Relaxed surfaces of CuAl4Si2Rb2 (I4/mmm)

Miller indices refer to the conventional cell with roughly a = 4.2 Å, c = 24.0 Å. A slab's termination, or an adsorbate's site, needn't be the most stable one. Unless it was free, the lattice is the bulk crystal's, which may come from another functional.

A (001) slab (4 Al, 1 Cu, 2 Rb and 2 Si atoms), relaxed in r2SCAN+rVV10:
9
Lattice="4.1929 0 0 0 4.1929 0 0 0 24.797" pbc="T T F"
Rb 0 0 7.827
Si 2.096 2.096 9.535
Al 2.096 0 11.017
Al 0 2.096 11.017
Cu 0 0 12.399
Al 2.096 0 13.78
Al 0 2.096 13.78
Si 2.096 2.096 15.262
Rb 0 0 16.97
